Relaxed surfaces of SiBe3As2Se2 (Pmc21)

Miller indices refer to the conventional cell with roughly a = 3.7 Å, b = 12.9 Å, c = 6.1 Å. A slab's termination, or an adsorbate's site, needn't be the most stable one. Unless it was free, the lattice is the bulk crystal's, which may come from another functional.

A (010) slab (4 As, 6 Be, 4 Se and 2 Si atoms), relaxed in r2SCAN:
16
Lattice="3.701 0 0 0 6.1158 0 0 0 24.6045" pbc="T T F"
Se 1.851 3.82 6.888
Be 1.851 5.844 7.449
Se 0 0.8 7.934
Be 0 3.115 7.91
As 0 3.917 10.044
Be 0 0.061 10.124
As 1.851 0.768 11.116
Si 1.851 3.117 11.25
Si 1.851 0.059 13.354
As 1.851 3.826 13.488
Be 0 3.119 14.481
As 0 0.859 14.56
Be 0 0.057 16.695
Se 0 3.858 16.671
Be 1.851 2.787 17.156
Se 1.851 0.762 17.716
